Relaxed surfaces of Sb2AsS2 (C2/m)

Miller indices refer to the conventional cell with roughly a = 10.8 Å, b = 3.9 Å, c = 12.5 Å, beta = 115.2°. A slab's termination, or an adsorbate's site, needn't be the most stable one. Unless it was free, the lattice is the bulk crystal's, which may come from another functional.

A (20-1) slab (6 As, 12 S and 12 Sb atoms), relaxed in r2SCAN+rVV10:
30
Lattice="3.9504 0 0 1.9752 11.4153 0 0 0 28.0989" pbc="T T F"
Sb 1.975 1.969 7.202
As 3.95 0.149 7.396
S 3.95 4.889 7.386
Sb 1.975 6.883 7.408
S 3.95 8.722 7.677
S 1.975 2.706 9.549
Sb 3.95 4.567 9.794
S 1.975 6.555 9.815
As 1.975 11.256 9.807
Sb 3.95 9.445 10.067
Sb 3.95 1.844 12.571
As 1.975 0.037 12.842
S 1.975 4.772 12.822
Sb 3.95 6.786 12.867
S 1.975 8.623 13.132
S 3.95 2.569 14.967
Sb 1.975 4.406 15.232
S 3.95 6.42 15.277
As 3.95 11.155 15.257
Sb 1.975 9.348 15.528
Sb 1.975 1.747 18.032
S 3.95 4.637 18.284
Sb 1.975 6.625 18.305
As 1.975 11.352 18.292
S 3.95 8.486 18.55
S 1.975 2.47 20.421
Sb 3.95 4.309 20.691
S 1.975 6.303 20.713
As 1.975 11.044 20.703
Sb 3.95 9.223 20.897

A (111) slab (8 As, 16 S and 16 Sb atoms), relaxed in r2SCAN+rVV10:
40
Lattice="5.7902 0 0 2.2414 12.6648 0 0 0 26.927" pbc="T T F"
As 7.008 10.603 7.118
Sb 4.88 9.018 7.23
S 7.242 8.359 7.435
S 3.926 5.429 7.656
Sb 3.122 3.241 8.444
Sb 6.216 5.189 8.664
S 5.678 2.807 9.152
S 2.785 0.067 9.305
Sb 7.237 11.64 9.625
As 4.175 9.483 9.755
Sb 3.268 7.059 10.434
As 6.422 9.327 10.642
S 2.785 3.731 10.861
S 5.535 6.062 10.933
Sb 2.081 0.887 11.555
Sb 5.094 3.337 11.81
S 4.356 0.937 12.475
S 3.832 11.27 12.731
As 2.872 7.864 12.982
Sb 6.061 10.182 13.139
Sb 1.917 5.488 13.788
As 5.106 7.807 13.945
S 4.146 4.401 14.196
S 1.38 2.069 14.452
Sb 2.884 12.334 15.117
Sb 3.656 2.119 15.372
S 2.443 9.609 15.994
S 5.193 11.94 16.066
As 1.556 6.343 16.285
Sb 4.71 8.612 16.493
As 3.803 6.188 17.172
Sb 0.741 4.031 17.302
S 2.952 2.939 17.622
S 0.058 0.199 17.775
Sb 7.552 10.482 18.263
Sb 4.856 12.429 18.483
S 4.052 10.242 19.271
S 6.526 7.312 19.492
Sb 3.098 6.653 19.697
As 0.97 5.068 19.809

A (31-2) slab (8 As, 16 S and 16 Sb atoms), relaxed in r2SCAN+rVV10:
40
Lattice="8.046 0 0 -1.2963 11.5122 0 0 0 25.027" pbc="T T F"
Sb 7.582 3.756 7.192
S -0.29 9.25 7.686
Sb 1.91 2.245 7.77
As 6.308 10.98 7.773
S 5.659 6.547 8.135
S 1.319 4.484 8.674
S 6.062 2.699 8.816
Sb 4.301 9.694 9.042
As 0.907 0.519 9.541
Sb -0.69 7.578 9.522
Sb 4.483 4.96 9.744
As 4.345 0.193 10.286
Sb 7.553 2.362 10.825
S 5.888 9.096 10.844
S 2.99 6.924 10.875
S 6.049 5.293 11.543
S 2.991 3.126 11.598
Sb 1.48 9.97 11.644
As 5.932 0.647 12.069
Sb 1.471 5.22 12.307
Sb 4.596 7.342 12.72
As 1.432 0.404 12.958
Sb 4.588 2.593 13.383
S 3.077 9.437 13.429
S 0.019 7.27 13.484
S 0.179 3.467 14.183
S 3.077 5.639 14.152
Sb 6.561 10.2 14.202
As 3.019 0.857 14.741
Sb 1.585 7.602 15.283
As 6.457 0.532 15.486
Sb 6.757 4.985 15.505
Sb 1.767 2.868 15.985
S 0.006 9.863 16.211
S 4.749 8.079 16.353
S 0.409 6.016 16.892
As 7.805 1.583 17.254
S 6.358 3.313 17.341
Sb 4.158 10.318 17.257
Sb 6.532 8.807 17.835

A (31-5) slab (12 As, 24 S and 24 Sb atoms), relaxed in r2SCAN+rVV10:
60
Lattice="8.046 0 0 -1.9782 14.8658 0 0 0 25.9679" pbc="T T F"
S 2.755 7.253 7.016
As 1.264 13.598 7.214
Sb 4.623 4.567 7.568
S 6.089 2.537 7.671
Sb -0.858 12.25 8.044
Sb 2.91 1.09 8.158
S 2.976 10.749 8.191
Sb 4.345 8.543 8.316
As 5.454 14.252 8.293
S 6.094 6.108 8.605
Sb 1.386 6.663 9.081
S 0.057 8.869 9.206
Sb 7.595 3.134 9.499
S 3.131 4.172 9.604
As 0.782 0.757 9.702
Sb 1.77 10.308 10.272
S 0.212 12.365 10.274
Sb 3.892 13.337 10.332
As 4.468 0.854 10.448
S 3.216 7.74 10.427
S 5.228 10.626 11.216
As 5.956 2.462 11.521
Sb 4.654 4.796 11.455
Sb 6.655 8.01 11.529
S 0.193 5.984 11.735
S 5.302 14.112 12.214
Sb 2.662 0.322 12.417
As 1.414 2.711 12.447
Sb -1.169 11.722 12.649
S 0.113 9.418 12.834
S 2.363 12.298 13.134
Sb 3.645 9.993 13.319
As 3.04 4.139 13.521
Sb 1.792 6.527 13.551
S 5.221 7.603 13.754
S 4.262 0.865 14.233
As 6.545 4.387 14.446
Sb 3.867 13.706 14.439
Sb -0.199 2.053 14.513
S 5.294 11.089 14.752
As -0.014 5.996 15.52
S -0.739 13.976 15.541
Sb 6.631 8.378 15.636
S 2.264 9.35 15.693
Sb 0.706 11.408 15.696
As 3.673 6.092 16.266
S 1.324 2.677 16.364
Sb 4.906 3.716 16.469
S 2.42 12.846 16.762
Sb 3.069 0.187 16.887
S 6.406 0.742 17.363
As 5.068 7.463 17.675
Sb 6.178 13.172 17.651
Sb 1.545 5.759 17.81
S -0.499 10.966 17.777
Sb 3.335 9.465 17.924
S 6.412 4.313 18.297
Sb -0.168 2.283 18.4
As 1.213 8.117 18.754
S -0.279 14.463 18.952

A (113) slab (20 As, 40 S and 40 Sb atoms), relaxed in r2SCAN+rVV10 with the first 36 atoms held:
100
Lattice="11.5804 0 0 -0.8537 17.2368 0 0 0 26.5737" pbc="T T F"
S 2.387 8.267 11.084
S 8.177 8.267 11.084
Sb 0.15 9.381 11.12
Sb 5.941 9.381 11.12
As 1.104 11.892 11.312
As 6.894 11.892 11.312
As 3.379 11.45 12.057
As 9.169 11.45 12.057
Sb 4.333 13.961 12.249
Sb 10.123 13.961 12.249
S 2.096 15.076 12.285
S 7.886 15.076 12.285
Sb 3.409 0.512 12.389
Sb 9.199 0.512 12.389
S 4.094 3.23 12.666
S 9.884 3.23 12.666
S 5.685 0.093 13.162
S 11.476 0.093 13.162
Sb 0.58 2.81 13.439
Sb 6.37 2.81 13.439
S 1.039 5.484 13.543
S 6.83 5.484 13.543
Sb 4.593 6.599 13.579
Sb 10.383 6.599 13.579
As -0.244 9.11 13.77
As 5.547 9.11 13.77
As 2.031 8.667 14.516
As 7.822 8.667 14.516
Sb 2.985 11.178 14.707
Sb 8.775 11.178 14.707
S 0.748 12.293 14.743
S 6.539 12.293 14.743
Sb 1.208 14.966 14.848
Sb 6.998 14.966 14.848
S 2.746 0.447 15.125
S 8.536 0.447 15.125
As 0.091 15.731 6.906
S 11.32 2.221 7.208
S 5.455 2.378 7.369
Sb 1.751 0.94 7.55
Sb 0.336 6.35 7.74
Sb 6.113 6.364 7.733
S 0.948 8.75 7.691
S 6.715 8.764 7.702
As 2.12 14.764 8.135
S 2.53 5.474 8.227
S 8.323 5.497 8.22
Sb 7.55 1.473 8.27
S 3.497 11.125 8.513
As 8.166 14.771 8.475
Sb 8.994 8.784 8.647
S 9.32 11.116 8.578
Sb 1.218 12.177 8.599
Sb 3.177 8.702 8.715
Sb 6.84 12.449 8.739
Sb 10.625 2.858 9.576
As 10.197 14.051 9.566
As 4.675 14.169 9.592
Sb 0.317 16.114 9.575
Sb 4.612 2.809 9.672
S 10.115 0.486 9.946
Sb 6.327 16.221 9.921
S 4.278 0.396 10.013
S 5.48 6.054 10.134
S 11.26 6.074 10.135
S 7.024 2.702 10.468
S 1.314 2.814 10.528
Sb 7.829 5.559 10.736
Sb 1.961 5.336 10.778
S 3.51 14.485 15.644
S 9.271 14.423 15.66
Sb 10.865 0.244 15.791
Sb 5.134 0.15 15.915
S 11.384 2.665 15.866
Sb 3.193 3.924 15.885
S 5.468 2.72 16.002
As 4.376 6.29 16.244
As 10.068 6.578 16.227
Sb 8.506 4.423 16.281
As 0.749 5.849 16.707
Sb 1.704 8.36 17.165
Sb 7.485 8.412 17.177
Sb -0.035 11.928 17.183
Sb 5.725 11.945 17.157
S 5.273 9.525 17.272
S 11.087 9.505 17.272
As 6.466 5.924 17.464
S 0.592 14.943 17.548
S 6.358 15.043 17.545
Sb 2.001 0.895 17.699
S 2.2 11.774 18.086
S 7.944 11.818 18.14
Sb 2.832 14.271 18.08
Sb 8.545 14.264 18.078
S 4.202 0.106 18.364
Sb 8.592 2.005 18.408
S 10.281 0.388 18.47
As 2.62 3.392 18.485
As 9.699 4.315 18.813
As 0.578 4.79 18.921

A (511) slab (14 As, 28 S and 28 Sb atoms), relaxed in r2SCAN+rVV10:
70
Lattice="11.2765 0 0 0.9456 13.1186 0 0 0 26.3963" pbc="T T F"
S 8.92 2.039 7.059
Sb 10.849 4.733 7.264
S 1.195 6.62 7.281
Sb 2.769 9.795 7.939
As 4.772 11.48 8.014
As 9.104 11.897 8.357
Sb 7.241 3.228 8.585
S 9.08 5.624 8.83
Sb 9.858 0.805 8.928
S 5.558 1.19 8.862
S 0.624 3.546 9.072
S 3.813 8.075 9.32
Sb 10.307 9.619 9.294
Sb 2.336 6.079 9.365
As 1.232 11.021 9.815
As 5.735 10.749 10.039
Sb 3.881 2.496 10.387
Sb 7.626 12.586 10.434
S 2.232 0.427 10.506
S 8.491 2.307 10.495
S 5.728 4.693 10.522
Sb 10.358 4.967 10.862
S 0.556 6.98 10.874
Sb 7.199 7.936 11.01
As 8.93 9.92 11.545
As 2.275 9.973 11.738
Sb 4.206 11.823 12.007
Sb 0.412 1.776 12.136
S 2.072 3.847 12.331
S 10.833 12.623 12.254
S 8.416 6.183 12.357
S 4.972 1.791 12.456
Sb 6.742 4.046 12.597
Sb 3.851 6.836 12.694
As 5.629 8.803 13.02
As 10.231 8.973 13.376
Sb 12.009 10.939 13.702
Sb 8.172 0.61 13.799
S 9.942 2.866 13.94
S 7.443 11.592 14.039
S 1.565 0.81 14.065
S 5.026 5.153 14.142
Sb 3.225 2.881 14.261
Sb 11.653 5.952 14.389
As 2.308 7.802 14.659
As 6.93 7.855 14.852
Sb 8.661 9.84 15.386
S 4.027 10.795 15.523
Sb 5.502 12.808 15.534
S 6.423 2.35 15.901
S 1.406 4.23 15.89
S 10.132 13.082 15.875
Sb 11.033 2.161 16.009
Sb 8.234 5.189 15.962
As 10.124 7.026 16.357
As 3.351 6.755 16.581
Sb 2.247 11.696 17.031
Sb 5.553 8.157 17.102
S 0.77 9.7 17.076
S 3.014 1.11 17.324
S 9.356 3.467 17.534
Sb 5.056 3.852 17.469
S 6.779 12.151 17.566
Sb 7.673 1.429 17.812
As 6.756 5.879 18.039
As 11.087 6.296 18.382
Sb 1.814 7.981 18.458
S 3.388 11.155 19.115
Sb 5.01 13.043 19.132
S 5.994 2.617 19.338

A (101) slab (16 As, 32 S and 32 Sb atoms), relaxed in r2SCAN+rVV10:
80
Lattice="7.9007 0 0 0 19.7305 0 0 0 27.0161" pbc="T T F"
Sb 0 15.855 7.419
As 1.988 5.224 7.892
As 5.913 5.224 7.892
Sb 1.956 7.925 8.315
Sb 5.945 7.925 8.315
S 0 18.012 8.482
S 0 2.19 8.66
S 3.95 2.206 8.661
Sb 0 12.238 8.67
S 1.94 15.018 8.716
S 5.961 15.018 8.716
S 3.95 18.052 8.748
S 1.856 10.955 9.405
S 6.045 10.955 9.405
Sb 0 4.522 9.547
Sb 3.95 4.553 9.588
Sb 2.01 0.976 10.031
Sb 5.89 0.976 10.031
As 0 7.58 10.073
As 3.95 7.63 10.052
Sb 2.114 17.021 10.151
Sb 5.786 17.021 10.151
Sb 3.95 13.279 10.937
As 0 9.648 11.311
Sb 0 13.514 11.315
As 3.95 9.626 11.432
S 3.95 15.702 11.614
S 1.983 2.823 11.667
S 5.918 2.823 11.667
S 0 19.524 11.768
S 3.95 19.633 11.751
S 0 15.804 11.912
S 1.979 6.431 12.279
S 5.922 6.431 12.279
As 2.014 12.426 12.667
As 5.887 12.426 12.667
Sb 1.965 8.817 13.049
Sb 5.936 8.817 13.049
Sb 0 1.624 13.342
Sb 3.95 1.758 13.312
Sb 0 5.151 13.704
Sb 3.95 5.285 13.674
Sb 1.986 17.822 13.967
Sb 5.915 17.822 13.967
As 1.937 14.213 14.35
As 5.964 14.213 14.35
S 1.971 0.478 14.737
S 5.929 0.478 14.737
S 3.95 10.836 15.104
S 3.95 7.115 15.248
S 1.967 4.086 15.349
S 5.933 4.086 15.349
S 0 7.007 15.265
S 0 10.937 15.403
As 0 17.013 15.584
Sb 3.95 13.125 15.701
As 3.95 16.991 15.705
Sb 0 13.36 16.079
Sb 1.836 9.619 16.865
Sb 6.065 9.619 16.865
As 3.95 19.06 16.944
Sb 1.94 5.933 16.985
Sb 5.961 5.933 16.985
As 0 19.01 16.964
Sb 0 2.356 17.428
Sb 3.95 2.387 17.47
S 2.094 15.685 17.611
S 5.807 15.685 17.611
S 0 8.588 18.268
S 2.011 11.621 18.3
S 5.89 11.621 18.3
Sb 3.95 14.402 18.346
S 0 4.703 18.355
S 3.95 4.719 18.356
S 3.95 8.627 18.534
Sb 1.994 18.714 18.701
Sb 5.906 18.714 18.701
As 1.963 1.685 19.124
As 5.938 1.685 19.124
Sb 3.95 10.785 19.597

A (101) slab (16 As, 32 S and 32 Sb atoms), relaxed in r2SCAN+rVV10:
80
Lattice="7.9007 0 0 0 19.7305 0 0 0 27.0161" pbc="T T F"
Sb 0 15.804 7.419
As 1.975 5.304 7.906
As 5.926 5.304 7.906
Sb 1.949 8.035 8.373
Sb 5.952 8.035 8.373
S 0 17.976 8.465
S 0 2.236 8.65
S 3.95 2.247 8.617
Sb 0 12.177 8.614
S 1.94 14.98 8.72
S 5.96 14.98 8.72
S 3.95 18.026 8.733
S 1.92 10.932 9.236
S 5.981 10.932 9.236
Sb 0 4.576 9.544
Sb 3.95 4.592 9.554
Sb 2.011 1.004 9.986
Sb 5.889 1.004 9.986
As 0 7.622 10.121
As 3.95 7.677 10.083
Sb 2.111 16.997 10.136
Sb 5.79 16.997 10.136
Sb 3.95 13.256 10.944
Sb 0 13.457 11.29
As 0 9.656 11.435
As 3.95 9.669 11.472
S 2.013 2.839 11.64
S 5.888 2.839 11.64
S 3.95 15.683 11.605
S 0 19.554 11.702
S 3.95 19.644 11.705
S 0 15.757 11.87
S 1.996 6.454 12.319
S 5.904 6.454 12.319
As 2.017 12.418 12.68
As 5.884 12.418 12.68
Sb 1.975 8.833 13.108
Sb 5.926 8.833 13.108
Sb 3.95 1.795 13.235
Sb 0 1.587 13.349
Sb 3.95 5.322 13.667
Sb 0 5.114 13.781
Sb 1.975 17.806 13.908
Sb 5.925 17.806 13.908
As 1.934 14.222 14.336
As 5.967 14.222 14.336
S 1.954 0.455 14.697
S 5.947 0.455 14.697
S 3.95 10.883 15.147
S 0 6.996 15.311
S 3.95 7.085 15.314
S 1.938 4.07 15.376
S 5.963 4.07 15.376
S 0 10.956 15.411
As 0 16.97 15.544
As 3.95 16.984 15.581
Sb 3.95 13.183 15.727
Sb 0 13.383 16.073
Sb 1.84 9.643 16.88
Sb 6.061 9.643 16.88
As 0 18.962 16.933
As 3.95 19.017 16.895
Sb 1.939 5.905 17.03
Sb 5.962 5.905 17.03
Sb 0 2.317 17.462
Sb 3.95 2.333 17.472
S 2.03 15.708 17.78
S 5.87 15.708 17.78
S 0 8.614 18.283
S 2.01 11.659 18.297
S 5.891 11.659 18.297
S 0 4.663 18.399
S 3.95 4.673 18.366
Sb 3.95 14.462 18.402
S 3.95 8.663 18.551
Sb 2.002 18.605 18.643
Sb 5.899 18.605 18.643
As 1.975 1.605 19.11
As 5.925 1.605 19.11
Sb 3.95 10.835 19.597

A (110) slab (6 As, 12 S and 12 Sb atoms), relaxed in r2SCAN+rVV10:
30
Lattice="5.7902 0 0 0.8939 11.5504 0 0 0 24.6285" pbc="T T F"
As 1.268 11.162 7.304
Sb 4.387 4.36 7.404
S 1.038 4.454 7.852
Sb 4.924 9.679 7.861
S 1.486 9.114 8.283
S 4.028 2.317 8.821
S 4.043 6.116 9.052
Sb 0.564 1.359 9.386
Sb 0.763 5.902 9.87
As 4.165 10.84 10.133
Sb 3.18 3.921 10.985
As 6.4 11.059 11.063
S 5.739 4.187 11.538
Sb 3.346 8.684 11.498
S 5.623 7.894 12.115
S 2.809 1.942 12.513
Sb 5.086 1.153 13.13
S 2.692 5.65 13.09
Sb 5.252 5.915 13.644
As 2.926 10.328 13.565
As 5.161 10.547 14.496
Sb 1.878 3.934 14.759
Sb 2.077 8.477 15.243
S 4.389 3.72 15.577
S 4.404 7.52 15.807
S 1.155 0.722 16.346
Sb 3.508 0.157 16.767
S 1.603 5.383 16.776
Sb 4.044 5.477 17.224
As 2.267 10.225 17.324

A (20-3) slab (6 As, 12 S and 12 Sb atoms), relaxed in r2SCAN+rVV10 with the first 10 atoms held:
30
Lattice="3.9504 0 0 -1.9752 15.9345 0 0 0 24.9932" pbc="T T F"
S 0 4.399 11.038
S 1.975 1.328 11.109
As 0 13.076 11.723
Sb 1.975 9.695 12.224
Sb 1.975 5.845 12.431
Sb 0 2.493 12.563
Sb 1.975 14.577 12.77
As 0 11.196 13.271
S 0 7.009 13.884
S 1.975 3.939 13.955
S 0 5.168 7.213
S 1.975 8.206 7.275
As 0 0.862 7.81
Sb 1.975 6.065 8.553
Sb 0 9.459 8.595
Sb 1.975 2.395 8.88
Sb 0 13.389 9.004
As 1.975 15.105 9.566
S 1.975 10.946 10.127
S 0 7.844 10.338
S 1.975 0.494 14.655
S 1.975 13.326 14.866
As 1.975 9.167 15.427
Sb 0 10.884 15.989
Sb 0 5.943 16.113
Sb 0 2.273 16.44
Sb 0 14.813 16.398
As 1.975 7.476 17.183
S 0 0.131 17.718
S 1.975 3.169 17.78

A (113) slab (10 As, 20 S and 20 Sb atoms), relaxed in r2SCAN+rVV10 with the first 16 atoms held:
50
Lattice="5.7902 0 0 -0.8537 17.2368 0 0 0 26.4696" pbc="T T F"
As 2.031 8.667 11.726
Sb 2.985 11.178 11.917
S 0.748 12.293 11.953
Sb 1.208 14.966 12.057
S 2.746 0.447 12.335
S 3.484 14.547 12.83
Sb 5.023 0.027 13.108
S 5.482 2.701 13.212
Sb 3.245 3.816 13.248
As 4.199 6.327 13.439
As 0.684 5.884 14.185
Sb 1.637 8.395 14.376
S 5.191 9.51 14.412
Sb -0.14 12.184 14.516
S 0.545 14.901 14.794
S 2.137 11.764 15.289
S 5.385 6.031 7.361
Sb 4.677 3.659 7.513
S 1.043 2.702 7.931
As 1.235 11.83 8.149
S 2.31 8.265 8.204
Sb 1.831 5.88 8.344
Sb 0.097 9.405 8.343
As 3.394 11.309 9.269
Sb -0.643 13.285 9.388
S 2.172 15.08 9.578
Sb 3.282 0.208 9.793
S 4.087 3.45 9.941
S 5.693 0.158 10.362
Sb 0.579 2.7 10.542
S 1.077 5.598 10.719
Sb 4.591 6.692 10.802
As -0.241 9.188 11.001
S 4.014 0.052 15.561
As 3.033 3.755 15.949
Sb 2.754 14.77 15.908
Sb 1.828 1.279 16.076
As 5.332 3.275 16.601
Sb 0.506 5.755 16.837
Sb 4.396 9.22 16.851
S 4.041 6.806 17.003
S 4.993 12.273 17.129
Sb -0.56 16.176 17.374
Sb 1.413 11.578 17.718
S 0.846 9.139 17.816
S 1.646 15.13 18.14
As 2.463 1.073 18.827
Sb 5.297 3.003 19.246
As 4.806 0.394 19.371
S 2.853 3.209 19.508

A (012) slab (14 As, 28 S and 28 Sb atoms), relaxed in r2SCAN+rVV10 with the first 26 atoms held:
70
Lattice="10.8858 0 0 -5.2088 13.8808 0 0 0 25.4968" pbc="T T F"
Sb 1.508 4.967 10.833
S 1.322 8.488 10.798
Sb -1.1 8.24 10.969
Sb 1.334 11.262 11.279
Sb 3.935 0.654 11.416
S -1.088 11.014 11.451
S 6.314 0.025 11.851
As 6.653 3.482 11.861
As 4.233 3.263 12.012
S 4.571 6.72 12.021
S 6.765 9.612 12.422
Sb 6.951 6.091 12.457
Sb 4.343 9.364 12.593
Sb -4.109 12.386 12.903
Sb 9.378 1.779 13.04
S 4.355 12.139 13.075
S 0.872 1.15 13.475
As 1.21 4.606 13.485
As -1.21 4.388 13.636
S -0.872 7.844 13.645
S 1.322 10.736 14.046
Sb 1.508 7.215 14.081
Sb -1.1 10.488 14.217
Sb 1.334 13.511 14.527
Sb 3.935 2.903 14.664
S -1.088 13.263 14.699
S -1.001 2.93 6.964
As 10.138 0.675 7.136
Sb 1.305 2.297 7.627
S 1.324 6.104 7.651
Sb -1.078 6.069 7.935
S -0.996 8.601 8.106
As 6.663 1.343 8.178
Sb 1.479 8.621 8.258
Sb -1.22 12.101 8.536
S 1.117 11.512 8.643
As 4.353 0.851 8.814
S 4.564 4.426 8.8
Sb 6.911 3.805 9.188
S 6.903 7.303 9.193
Sb 8.813 0.083 9.43
Sb 4.595 6.85 9.398
S 4.301 9.994 9.732
Sb 6.649 10.252 9.884
As 1.149 2.338 10.286
S -0.931 5.629 10.44
S -4.334 12.773 10.428
As 9.621 2.372 10.473
As 6.707 5.498 15.024
S 6.374 2.241 15.057
S 4.568 8.977 15.069
As 4.294 5.532 15.21
Sb 4.471 11.499 15.613
S -4.067 11.756 15.765
Sb 0.848 1.02 16.099
Sb 7.516 7.787 16.067
S 9.425 0.566 16.303
Sb -1.468 4.065 16.309
S 0.879 3.443 16.697
As 1.09 7.019 16.683
S -0.883 10.239 16.854
Sb 1.455 9.65 16.961
Sb -1.245 13.13 17.239
As -1.22 6.527 17.319
S 1.23 13.15 17.39
Sb 6.521 1.801 17.562
S 4.119 1.766 17.846
Sb 4.137 5.572 17.87
As 6.19 7.194 18.361
S 6.444 4.939 18.533

A (001) slab (4 As, 8 S and 8 Sb atoms), relaxed in r2SCAN+rVV10 with the first 8 atoms held:
20
Lattice="5.7902 0 0 -2.6951 7.4268 0 0 0 25.6929" pbc="T T F"
Sb 1.637 0.594 11.783
Sb 0.29 4.308 11.783
S 3.843 3.496 12.548
S 2.496 7.209 12.548
Sb 4.303 1.561 14.396
Sb 2.955 5.275 14.396
S 0.789 2.388 14.698
S -0.559 6.101 14.698
S 1.416 0.442 7.252
Sb 2.339 6.993 7.698
Sb 2.493 2.889 8.145
As 4.14 1.31 9.554
As 2.79 5.23 9.744
As 0.523 2.341 10.009
As -0.693 5.996 9.968
S 3.562 3.414 16.359
S 2.268 7.062 16.371
Sb 1.343 0.656 16.674
Sb 0.113 3.961 16.784
S 0.457 2.218 18.425
